Relaxed surfaces of NbFe2 (P63/mmc)

Miller indices refer to the conventional cell with roughly a = 4.8 Å, c = 7.8 Å. A slab's termination, or an adsorbate's site, needn't be the most stable one. Unless it was free, the lattice is the bulk crystal's, which may come from another functional.

A (0001) slab (16 Fe and 8 Nb atoms, net moment 37.8 μB), relaxed in r2SCAN with the first 8 atoms held:
24
Lattice="4.8887 0 0 -2.4444 4.2338 0 0 0 29.1536" pbc="T T F"
Nb 2.444 1.411 12.904
Fe 0 0 13.356
Nb 0 2.823 13.809
Fe 1.238 0.715 15.345
Fe 3.65 0.715 15.345
Fe 2.444 2.804 15.345
Nb 0 2.823 16.882
Fe 0 0 17.334
Fe 1.237 0.714 7.441
Fe 3.651 0.714 7.441
Fe 2.444 2.805 7.441
Nb 0 2.823 8.891
Fe 0 0 9.373
Nb 2.444 1.411 9.888
Fe 0 1.43 11.367
Fe -1.206 3.519 11.367
Fe 1.206 3.519 11.367
Nb 2.444 1.411 17.809
Fe 0 1.418 19.328
Fe -1.217 3.525 19.328
Fe 1.217 3.525 19.328
Nb 2.444 1.411 20.739
Fe 0 0 21.426
Nb 0 2.823 21.561

A (10-10) slab (24 Fe and 12 Nb atoms, net moment 56.3 μB), relaxed in r2SCAN:
36
Lattice="4.8887 0 0 0 7.9551 0 0 0 26.1077" pbc="T T F"
Fe 2.444 5.966 7.31
Nb 0 4.495 7.596
Nb 0 7.437 7.596
Fe 1.182 1.989 8.08
Fe 3.707 1.989 8.08
Fe 2.444 0.001 8.769
Fe 2.444 3.976 8.769
Fe 1.217 5.966 9.57
Fe 3.672 5.966 9.57
Nb 0 0.462 10.236
Fe 2.444 1.989 10.227
Nb 0 3.516 10.236
Nb 2.444 4.43 11.629
Fe 0 5.966 11.646
Nb 2.444 7.502 11.629
Fe 1.239 1.989 12.341
Fe 3.649 1.989 12.341
Fe 0 0 13.054
Fe 0 3.978 13.054
Fe 1.239 5.966 13.767
Fe 3.649 5.966 13.767
Nb 2.444 0.453 14.478
Fe 0 1.989 14.461
Nb 2.444 3.525 14.478
Nb 0 4.439 15.871
Fe 2.444 5.966 15.88
Nb 0 7.493 15.871
Fe 1.217 1.989 16.537
Fe 3.672 1.989 16.537
Fe 2.444 3.979 17.339
Fe 2.444 7.954 17.339
Fe 1.182 5.966 18.027
Fe 3.707 5.966 18.027
Nb 0 0.518 18.512
Nb 0 3.46 18.512
Fe 2.444 1.989 18.797

A (10-11) slab (24 Fe and 12 Nb atoms, net moment 56.2 μB), relaxed in r2SCAN with the first 12 atoms held:
36
Lattice="4.8887 0 0 2.4444 9.0115 0 0 0 25.3693" pbc="T T F"
Nb 4.889 0.46 11.127
Fe 1.206 2.942 11.66
Fe 3.683 2.942 11.66
Fe 2.444 5.033 11.963
Fe 3.683 7.125 12.266
Fe 6.095 7.125 12.266
Nb 2.444 0.595 12.798
Nb 4.889 4.77 13.421
Fe 4.889 1.961 13.503
Fe 2.444 8.545 13.832
Nb 2.444 3.308 14.242
Fe 2.444 6.117 14.16
Nb 2.444 2.475 7.734
Fe 3.699 4.872 7.952
Fe 6.078 4.872 7.952
Fe 4.889 6.991 8.16
Fe 1.21 0.113 8.569
Fe 3.679 0.113 8.569
Nb 4.889 2.587 9.099
Nb 2.444 6.822 9.566
Fe 2.444 3.98 9.78
Fe 2.444 1.501 10.135
Fe 4.889 8.075 10.405
Nb 4.889 5.309 10.5
Nb 4.889 7.476 14.846
Fe 1.247 0.954 15.377
Fe 3.641 0.954 15.377
Fe 4.889 3.074 15.663
Fe 3.654 5.179 16.064
Fe 6.123 5.179 16.064
Nb 2.444 7.637 16.511
Nb 2.444 2.841 17.022
Fe 2.444 0.004 17.288
Fe 4.889 6.602 17.598
Nb 4.889 1.308 17.72
Fe 4.889 3.978 17.889

A (10-12) slab (32 Fe and 16 Nb atoms, net moment 71.8 μB), relaxed in r2SCAN:
48
Lattice="4.8887 0 0 0 11.6182 0 0 0 26.0685" pbc="T T F"
Nb 0 2.969 7.681
Fe 1.232 0.472 7.762
Fe 3.656 0.472 7.762
Fe 0 5.806 8.206
Nb 2.444 9.592 8.28
Fe 0 8.149 8.631
Fe 2.444 2.358 8.675
Fe 0 10.566 9.156
Nb 2.444 6.786 9.324
Fe 1.214 4.27 9.617
Fe 3.675 4.27 9.617
Nb 0 1.642 10.056
Nb 2.444 0.024 10.313
Fe 1.231 8.995 10.621
Fe 3.658 8.995 10.621
Nb 0 6.434 10.967
Fe 2.444 2.692 11.11
Fe 2.444 5.082 11.573
Fe 0 10.879 11.597
Fe 2.444 7.489 12.045
Nb 0 3.75 12.22
Fe 1.237 1.157 12.561
Fe 3.651 1.157 12.561
Nb 2.444 10.186 12.879
Nb 0 8.516 13.19
Fe 1.207 5.927 13.507
Fe 3.682 5.927 13.507
Nb 2.444 3.334 13.848
Fe 0 11.213 14.024
Fe 0 2.002 14.495
Fe 2.444 7.823 14.472
Fe 0 4.392 14.959
Nb 2.444 0.649 15.102
Fe 1.214 9.707 15.447
Fe 3.675 9.707 15.447
Nb 0 7.06 15.755
Nb 2.444 5.441 16.012
Fe 1.23 2.813 16.452
Fe 3.659 2.813 16.452
Nb 0 0.298 16.744
Fe 2.444 8.136 16.913
Fe 0 4.726 17.393
Fe 2.444 10.553 17.438
Nb 0 9.11 17.789
Fe 2.444 1.278 17.862
Fe 1.212 6.612 18.306
Fe 3.677 6.612 18.306
Nb 2.444 4.115 18.388

A (11-20) slab (40 Fe and 20 Nb atoms, net moment 93.1 μB), relaxed in r2SCAN with the first 24 atoms held:
60
Lattice="7.9551 0 0 0 8.4675 0 0 0 25.7959" pbc="T T F"
Fe 5.966 0.715 11.04
Fe 1.989 7.752 11.04
Fe 1.989 3.519 11.073
Fe 5.966 4.949 11.073
Fe 0 0 12.279
Fe 3.978 0 12.279
Fe 1.989 1.43 12.279
Nb 4.43 2.823 12.279
Nb 7.503 2.823 12.279
Nb 0.452 5.645 12.279
Nb 3.525 5.645 12.279
Fe 5.966 7.037 12.279
Fe 5.966 0.715 13.517
Fe 1.989 3.519 13.485
Fe 5.966 4.949 13.485
Fe 1.989 7.752 13.517
Nb 0.452 1.411 14.723
Nb 3.525 1.411 14.723
Fe 5.966 2.804 14.723
Fe 0 4.234 14.723
Fe 3.978 4.234 14.723
Fe 1.989 5.664 14.723
Nb 4.43 7.056 14.723
Nb 7.503 7.056 14.723
Fe 0 0 7.414
Fe 3.978 0 7.414
Fe 1.989 1.449 7.436
Fe 5.966 7.018 7.436
Nb 4.418 2.811 7.574
Nb 7.514 2.811 7.574
Nb 0.441 5.656 7.574
Nb 3.537 5.656 7.574
Fe 1.989 3.538 8.503
Fe 5.966 4.929 8.503
Fe 5.966 0.742 8.578
Fe 1.989 7.725 8.578
Nb 0.464 1.416 9.836
Nb 3.513 1.416 9.836
Nb 4.442 7.052 9.836
Nb 7.491 7.052 9.836
Fe 5.966 2.81 9.863
Fe 0 4.234 9.85
Fe 3.978 4.234 9.85
Fe 1.989 5.658 9.863
Fe 5.966 0.68 15.945
Fe 1.989 7.788 15.945
Fe 1.989 3.521 16.002
Fe 5.966 4.947 16.002
Nb 4.403 2.797 17.078
Nb 7.53 2.797 17.078
Nb 0.425 5.671 17.078
Nb 3.552 5.671 17.078
Fe 0 0 17.223
Fe 3.978 0 17.223
Fe 1.989 1.427 17.223
Fe 5.966 7.041 17.223
Fe 1.989 3.877 18.344
Fe 5.966 4.591 18.344
Fe 5.966 0.965 18.36
Fe 1.989 7.503 18.36

A (20-21) slab (48 Fe and 24 Nb atoms, net moment 111.8 μB), relaxed in r2SCAN with the first 26 atoms held:
72
Lattice="4.8887 0 0 2.4444 16.4638 0 0 0 26.5969" pbc="T T F"
Nb 4.889 6.525 11.024
Fe 2.444 2.755 11.481
Nb 2.444 15.449 11.939
Fe 3.683 8.705 12.325
Fe 6.095 8.705 12.325
Nb 4.889 11.243 12.28
Fe 2.444 0.465 12.352
Fe 2.444 6.599 12.504
Nb 4.889 1.955 12.729
Fe 1.206 4.493 12.684
Fe 3.683 4.493 12.684
Fe 2.444 12.732 12.657
Nb 4.889 14.212 13.07
Fe 2.444 10.443 13.527
Nb 4.889 6.673 13.984
Nb 2.444 2.466 14.325
Fe 2.444 8.153 14.398
Fe 3.683 16.392 14.37
Fe 6.095 16.392 14.37
Fe 2.444 14.286 14.55
Fe 4.889 3.956 14.702
Fe 3.683 12.181 14.729
Fe 6.095 12.181 14.729
Nb 4.889 9.643 14.775
Nb 2.444 5.436 15.116
Fe 4.889 1.666 15.573
Fe 4.889 3.766 7.484
Nb 2.444 0.142 8.075
Fe 4.889 1.513 8.193
Fe 3.636 9.824 8.261
Fe 6.141 9.824 8.261
Fe 4.889 7.652 8.35
Nb 2.444 12.366 8.388
Fe 4.889 13.882 8.485
Nb 2.444 3.016 8.68
Fe 1.186 5.539 8.653
Fe 3.702 5.539 8.653
Nb 2.444 15.309 9.077
Fe 4.889 11.568 9.375
Nb 2.444 7.751 9.784
Fe 1.198 1.027 10.292
Fe 3.691 1.027 10.292
Nb 4.889 3.559 10.268
Fe 4.889 9.235 10.27
Fe 4.889 15.365 10.471
Fe 2.444 5.037 10.62
Fe 3.658 13.27 10.647
Fe 6.119 13.27 10.647
Nb 2.444 10.71 10.708
Nb 4.889 14.347 16.032
Fe 1.232 7.613 16.408
Fe 3.657 7.613 16.408
Nb 2.444 10.172 16.352
Fe 2.444 15.821 16.449
Fe 4.889 5.517 16.592
Nb 2.444 0.874 16.783
Fe 1.255 3.401 16.755
Fe 3.634 3.401 16.755
Fe 4.889 11.638 16.774
Nb 2.444 13.115 17.25
Fe 4.889 9.316 17.68
Nb 2.444 5.573 17.982
Nb 4.889 1.438 18.261
Fe 3.694 15.404 18.432
Fe 6.083 15.404 18.432
Fe 4.889 7.015 18.567
Fe 4.889 13.264 18.626
Nb 2.444 8.533 18.666
Fe 3.64 11.072 18.803
Fe 6.138 11.072 18.803
Fe 2.444 2.831 18.879
Nb 4.889 4.244 18.979

A (10-13) slab (40 Fe and 20 Nb atoms, net moment 91.9 μB), relaxed in r2SCAN with the first 20 atoms held:
60
Lattice="4.8887 0 0 2.4444 14.9869 0 0 0 25.8192" pbc="T T F"
Nb 2.444 10.443 10.77
Fe 3.65 13.06 10.943
Fe 6.127 13.06 10.943
Nb 2.444 0.675 11.127
Fe 4.889 4.379 11.687
Fe 2.444 7.811 11.885
Fe 4.889 11.242 12.082
Nb 2.444 14.946 12.642
Fe 1.238 2.561 12.826
Fe 3.65 2.561 12.826
Nb 2.444 5.179 12.999
Nb 4.889 6.855 13.017
Fe 4.889 13.51 13.008
Fe 3.683 9.472 13.191
Fe 6.095 9.472 13.191
Nb 2.444 12.074 13.374
Fe 2.444 0.791 13.935
Fe 4.889 4.223 14.132
Fe 2.444 7.654 14.329
Nb 4.889 11.358 14.89
Fe 2.444 14.691 7.439
Fe 2.444 3.48 7.649
Fe 3.676 9.722 8.334
Fe 6.102 9.722 8.334
Fe 2.444 5.685 8.448
Nb 4.889 7.17 8.382
Nb 2.444 12.326 8.628
Fe 1.231 1.654 8.675
Fe 3.657 1.654 8.675
Nb 4.889 14.136 8.652
Nb 4.889 4.25 8.894
Fe 2.444 7.961 9.414
Fe 4.889 11.441 9.523
Fe 2.444 14.844 9.828
Nb 2.444 3.541 10.421
Fe 1.217 6.14 10.574
Fe 3.672 6.14 10.574
Fe 4.889 2.115 10.75
Nb 4.889 8.801 10.763
Fe 3.649 13.952 15.058
Fe 6.129 13.952 15.058
Nb 4.889 1.578 15.218
Nb 2.444 3.236 15.25
Fe 2.444 9.945 15.282
Fe 1.228 5.893 15.441
Fe 3.661 5.893 15.441
Nb 4.889 8.489 15.576
Fe 2.444 12.208 16.298
Fe 2.444 0.588 16.464
Fe 4.889 4.068 16.594
Nb 2.444 7.787 17.116
Fe 3.698 10.369 17.324
Fe 6.08 10.369 17.324
Nb 4.889 12.918 17.292
Nb 2.444 14.694 17.339
Nb 2.444 4.85 17.627
Fe 4.889 6.34 17.56
Fe 1.229 2.296 17.661
Fe 3.66 2.296 17.661
Fe 4.889 8.543 18.36

A (11-22) slab (40 Fe and 20 Nb atoms, net moment 92.8 μB), relaxed in r2SCAN with the first 22 atoms held:
60
Lattice="8.4675 0 0 0 9.3372 0 0 0 24.3883" pbc="T T F"
Fe 0 0.829 10.514
Fe 3.519 3.155 10.528
Fe 7.752 3.172 10.5
Fe 4.234 5.498 10.514
Fe 0.715 7.823 10.528
Fe 4.949 7.841 10.5
Nb 5.645 1.214 10.751
Nb 7.056 5.883 10.751
Fe 1.43 2.524 11.555
Fe 2.804 7.192 11.555
Nb 5.645 3.833 12.36
Nb 7.056 8.501 12.36
Fe 3.519 1.892 12.582
Fe 7.752 1.875 12.61
Fe 0 4.218 12.596
Fe 4.949 6.544 12.61
Fe 0.715 6.561 12.582
Fe 4.234 8.886 12.596
Nb 2.823 4.603 12.833
Nb 1.411 9.272 12.833
Fe 5.664 1.244 13.638
Fe 7.037 5.912 13.638
Fe 2.794 0.377 7.468
Fe 1.44 5.046 7.468
Nb 7.03 1.719 8.37
Fe 4.234 2.049 8.418
Fe 7.811 4.389 8.402
Fe 3.524 4.489 8.424
Nb 5.672 6.388 8.37
Fe 0 6.717 8.418
Fe 4.891 9.058 8.402
Fe 0.71 9.158 8.424
Nb 1.474 2.527 8.718
Nb 2.76 7.196 8.718
Fe 5.659 3.79 9.427
Fe 7.043 8.458 9.427
Nb 2.828 0.446 10.305
Nb 1.406 5.115 10.305
Nb 1.411 2.541 14.403
Nb 2.822 7.209 14.403
Fe 3.489 0.586 14.7
Fe 7.766 0.61 14.684
Fe 4.236 2.951 14.688
Fe 0.745 5.255 14.7
Fe 4.936 5.278 14.684
Fe 8.465 7.619 14.688
Nb 7.068 3.318 14.878
Nb 5.634 7.987 14.878
Fe 2.82 4.649 15.801
Fe 1.414 9.317 15.801
Nb 5.621 1.247 16.338
Nb 7.08 5.915 16.338
Fe 8.409 1.679 16.8
Nb 2.726 2.115 16.79
Fe 5.066 3.941 16.785
Fe 0.656 4.033 16.774
Fe 4.293 6.348 16.8
Nb 1.507 6.783 16.79
Fe 7.636 8.609 16.785
Fe 3.578 8.701 16.774

A (21-30) slab (56 Fe and 28 Nb atoms, net moment 130.5 μB), relaxed in r2SCAN:
84
Lattice="7.9551 0 0 0 12.9344 0 0 0 25.4481" pbc="T T F"
Fe 5.966 5.467 7.474
Nb 4.438 11.997 7.649
Nb 7.494 11.997 7.649
Fe 1.989 4.485 7.683
Fe 1.989 10.699 7.721
Fe 0.008 9.244 7.914
Fe 3.969 9.244 7.914
Fe 5.966 1.443 8.127
Fe 5.966 7.837 8.255
Fe 1.989 12.92 8.422
Nb 0.43 6.475 8.582
Nb 3.548 6.475 8.582
Fe 5.966 10.153 8.977
Nb 4.436 3.677 9.073
Nb 7.497 3.677 9.073
Fe 1.989 2.366 9.205
Fe 1.989 8.751 9.227
Fe 3.981 0.935 9.471
Fe 7.952 0.935 9.471
Fe 5.966 6.005 9.764
Fe 5.966 12.449 9.846
Fe 1.989 4.601 10.041
Nb 0.471 11.068 10.076
Nb 3.507 11.068 10.076
Fe 5.966 1.843 10.593
Nb 4.436 8.324 10.609
Nb 7.497 8.324 10.609
Fe 1.989 0.483 10.843
Fe 1.989 6.957 10.875
Fe 3.978 5.549 11.137
Fe 7.954 5.549 11.137
Fe 5.966 4.13 11.392
Fe 5.966 10.617 11.386
Nb 0.454 2.785 11.659
Nb 3.523 2.785 11.659
Fe 1.989 9.22 11.655
Nb 4.433 0.003 12.172
Nb 7.499 0.003 12.172
Fe 5.966 6.48 12.213
Fe 1.989 11.57 12.446
Fe 1.989 5.083 12.484
Fe 0 10.163 12.724
Fe 3.978 10.163 12.724
Fe 5.966 2.308 12.965
Fe 5.966 8.755 13.002
Fe 1.989 0.911 13.235
Nb 0.456 7.388 13.276
Nb 3.522 7.388 13.276
Nb 4.432 4.606 13.789
Nb 7.501 4.606 13.789
Fe 5.966 11.105 13.793
Fe 1.989 3.262 14.056
Fe 1.989 9.708 14.062
Fe 0.001 1.842 14.311
Fe 3.977 1.842 14.311
Fe 5.966 0.434 14.573
Fe 5.966 6.908 14.605
Nb 0.458 12.001 14.839
Nb 3.519 12.001 14.839
Fe 1.989 5.548 14.855
Fe 5.966 2.79 15.407
Nb 4.448 9.258 15.372
Nb 7.484 9.258 15.372
Fe 1.989 7.877 15.603
Fe 1.989 1.386 15.684
Fe 0.003 6.456 15.977
Fe 3.974 6.456 15.977
Fe 5.966 5.025 16.243
Fe 5.966 11.575 16.221
Nb 0.458 3.714 16.375
Nb 3.519 3.714 16.375
Fe 1.989 10.173 16.471
Nb 4.408 0.916 16.866
Nb 7.525 0.916 16.866
Fe 5.966 7.405 17.026
Fe 1.989 12.488 17.193
Fe 1.989 5.948 17.321
Fe 3.986 11.081 17.534
Fe 7.947 11.081 17.534
Fe 5.966 9.626 17.728
Fe 5.966 2.906 17.765
Nb 0.461 8.328 17.799
Nb 3.517 8.328 17.799
Fe 1.989 1.924 17.974

A (20-23) slab (56 Fe and 28 Nb atoms, net moment 126.8 μB), relaxed in r2SCAN with the first 32 atoms held:
84
Lattice="4.8887 0 0 2.4444 20.3582 0 0 0 26.0977" pbc="T T F"
Nb 4.889 4.103 10.974
Fe 4.889 6.879 11.409
Fe 3.683 17.076 11.387
Fe 6.095 17.076 11.387
Fe 4.889 9.325 11.532
Fe 1.206 1.575 11.678
Fe 3.683 1.575 11.678
Fe 4.889 11.772 11.656
Nb 4.889 14.548 12.09
Fe 2.444 3.576 12.36
Nb 2.444 8.092 12.353
Nb 4.889 19.418 12.366
Nb 2.444 12.961 12.629
Fe 1.206 5.576 13.042
Fe 3.683 5.576 13.042
Fe 2.444 15.737 13.064
Fe 2.444 18.184 13.187
Fe 4.889 0.272 13.31
Fe 3.65 10.434 13.332
Fe 6.127 10.434 13.332
Nb 4.889 3.049 13.745
Nb 4.889 7.918 14.02
Fe 4.889 12.434 14.014
Nb 4.889 16.95 14.007
Nb 2.444 1.461 14.283
Fe 2.444 4.238 14.718
Fe 3.65 14.434 14.696
Fe 6.127 14.434 14.696
Fe 2.444 6.684 14.841
Fe 2.444 9.13 14.964
Fe 3.683 19.292 14.986
Fe 6.095 19.292 14.986
Fe 4.889 17.407 7.523
Nb 2.444 1.886 7.705
Nb 4.889 13.24 7.779
Nb 2.444 6.611 7.933
Fe 2.444 9.535 8.089
Fe 3.665 19.713 8.096
Fe 6.113 19.713 8.096
Fe 2.444 11.939 8.226
Fe 2.444 14.532 8.284
Fe 1.204 4.182 8.375
Fe 3.684 4.182 8.375
Nb 2.444 17.317 8.863
Fe 4.889 6.178 9.009
Nb 4.889 1.708 9.089
Nb 4.889 10.641 9.073
Nb 4.889 15.591 9.384
Fe 1.233 8.218 9.706
Fe 3.656 8.218 9.706
Fe 4.889 18.369 9.739
Fe 2.444 0.455 9.895
Fe 2.444 2.933 10.025
Fe 3.668 13.057 10.025
Fe 6.109 13.057 10.025
Nb 2.444 5.695 10.477
Nb 2.444 10.569 10.738
Fe 2.444 15.074 10.676
Nb 2.444 19.615 10.727
Nb 2.444 11.882 15.397
Nb 4.889 5.437 15.602
Nb 2.444 16.797 15.646
Fe 4.889 0.953 15.658
Nb 4.889 10.294 15.879
Fe 1.235 2.952 16.406
Fe 3.654 2.952 16.406
Fe 4.889 13.097 16.379
Fe 4.889 15.554 16.56
Fe 1.217 7.765 16.662
Fe 3.672 7.765 16.662
Fe 4.889 18.045 16.724
Nb 2.444 0.48 16.949
Nb 2.444 14.307 17.208
Nb 2.444 5.29 17.268
Fe 2.444 9.796 17.342
Nb 2.444 19.145 17.414
Fe 4.889 1.444 17.998
Fe 3.654 11.801 17.965
Fe 6.124 11.801 17.965
Fe 4.889 4.064 18.146
Fe 4.889 6.429 18.245
Fe 3.624 16.685 18.255
Fe 6.153 16.685 18.255
Nb 4.889 9.323 18.396

A (11-21) slab (40 Fe and 20 Nb atoms, net moment 90.4 μB), relaxed in r2SCAN with the first 24 atoms held:
60
Lattice="8.4675 0 0 4.2338 8.3221 0 0 0 26.027" pbc="T T F"
Fe 3.519 3.913 10.895
Fe 7.752 3.903 10.926
Fe 7.037 8.069 10.91
Nb 7.056 1.216 11.362
Fe 4.234 1.648 11.495
Nb 1.411 2.081 11.627
Fe 5.664 3.549 12.079
Fe 4.949 7.715 12.063
Fe 9.183 7.706 12.094
Nb 9.879 5.018 12.53
Fe 4.234 5.45 12.663
Nb 7.056 5.883 12.796
Fe 7.752 3.195 13.231
Fe 11.271 7.351 13.247
Fe 3.519 3.185 13.263
Nb 2.823 0.498 13.698
Fe 8.468 0.93 13.831
Nb 5.645 1.363 13.964
Fe 9.898 2.831 14.415
Fe 4.949 6.988 14.431
Fe 9.183 6.997 14.4
Nb 5.645 4.3 14.867
Fe 8.468 4.732 14.999
Nb 2.823 5.165 15.132
Fe 0.932 0.776 7.451
Fe 4.619 0.958 7.515
Fe 5.652 4.927 7.491
Fe 4.252 6.828 8.011
Nb 9.925 6.487 8.083
Nb 7.011 7.266 8.269
Fe 7.035 0.459 8.527
Fe 3.552 4.554 8.544
Fe 7.765 4.673 8.548
Nb 2.788 1.917 9.123
Fe 8.467 2.365 9.12
Nb 5.703 2.833 9.258
Fe 4.961 0.117 9.691
Fe 9.895 4.268 9.706
Fe 0.67 0.095 9.762
Nb 5.626 5.723 10.238
Fe 8.457 6.159 10.359
Nb 11.291 6.61 10.505
Fe 3.515 2.489 15.593
Fe 7.739 2.451 15.618
Fe 7.036 6.629 15.554
Nb 11.29 8.055 15.986
Fe 4.232 0.225 16.143
Nb 1.393 0.645 16.238
Fe 5.635 2.121 16.794
Fe 4.914 6.235 16.779
Fe 9.18 6.254 16.849
Nb 9.869 3.619 17.096
Nb 7.008 4.39 17.324
Fe 4.189 3.981 17.434
Fe 3.327 1.619 17.921
Fe 7.903 1.831 17.941
Fe 11.261 5.992 17.926
Nb 7.218 7.197 18.08
Nb 5.844 0.106 18.358
Fe 4.42 7.921 18.36

A (11-23) slab (48 Fe and 24 Nb atoms, net moment 110 μB), relaxed in r2SCAN with the first 29 atoms held:
72
Lattice="8.4675 0 0 4.2338 10.8193 0 0 0 25.257" pbc="T T F"
Fe 5.664 2.73 10.535
Fe 4.949 8.129 10.547
Fe 9.183 8.151 10.523
Nb 7.056 10.098 10.678
Fe 4.234 10.43 10.985
Nb 9.879 10.763 11.291
Fe 3.519 1.891 11.446
Fe 7.752 1.913 11.422
Fe 7.037 7.311 11.434
Nb 9.879 3.86 11.577
Fe 4.234 4.192 11.883
Nb 7.056 4.525 12.19
Fe 1.43 1.073 12.332
Fe 4.949 6.494 12.32
Fe 9.183 6.472 12.344
Nb 11.29 8.441 12.475
Fe 8.468 8.774 12.782
Nb 5.645 9.106 13.088
Fe 7.752 0.234 13.243
Fe 3.519 0.256 13.219
Fe 2.804 5.655 13.231
Nb 5.645 2.203 13.374
Fe 8.468 2.536 13.68
Nb 2.823 2.868 13.987
Fe 4.949 4.815 14.142
Fe 9.183 4.837 14.118
Fe 9.898 10.236 14.13
Nb 7.056 6.784 14.272
Fe 4.234 7.117 14.579
Fe 8.384 2.647 7.53
Fe 3.584 5.223 7.923
Fe 7.594 5.199 7.897
Fe 7.043 10.62 7.876
Nb 5.611 3.183 8.027
Nb 9.961 7.106 8.187
Fe 4.288 7.469 8.239
Fe 9.861 4.368 8.685
Nb 7.077 7.945 8.73
Fe 4.966 9.837 8.73
Fe 9.169 9.762 8.675
Nb 7.049 0.879 9.014
Fe 4.241 1.225 9.133
Nb 1.482 1.635 9.488
Fe 7.752 3.544 9.646
Fe 3.469 3.579 9.61
Fe 11.287 8.945 9.587
Nb 5.63 5.558 9.808
Fe 8.457 5.84 10.062
Nb 2.808 6.186 10.457
Nb 9.873 7.433 14.836
Fe 7.049 4.002 15.001
Fe 7.744 9.387 15.037
Fe 11.998 9.421 15.029
Nb 1.428 0.544 15.102
Fe 4.251 0.914 15.513
Nb 7.074 1.186 15.751
Fe 9.248 3.149 15.948
Fe 4.96 3.226 16.026
Nb 2.781 5.117 16.018
Fe 5.643 8.608 15.978
Fe 8.485 5.518 16.401
Nb 5.65 5.861 16.526
Fe 3.497 7.716 16.826
Nb 9.849 9.563 16.798
Fe 2.858 2.367 16.863
Fe 7.751 7.779 16.881
Fe 4.159 10.099 17.335
Nb 6.947 10.452 17.361
Nb 7.193 3.647 17.502
Fe 5.241 1.356 17.611
Fe 0.612 1.516 17.638
Fe 9.896 6.943 17.674
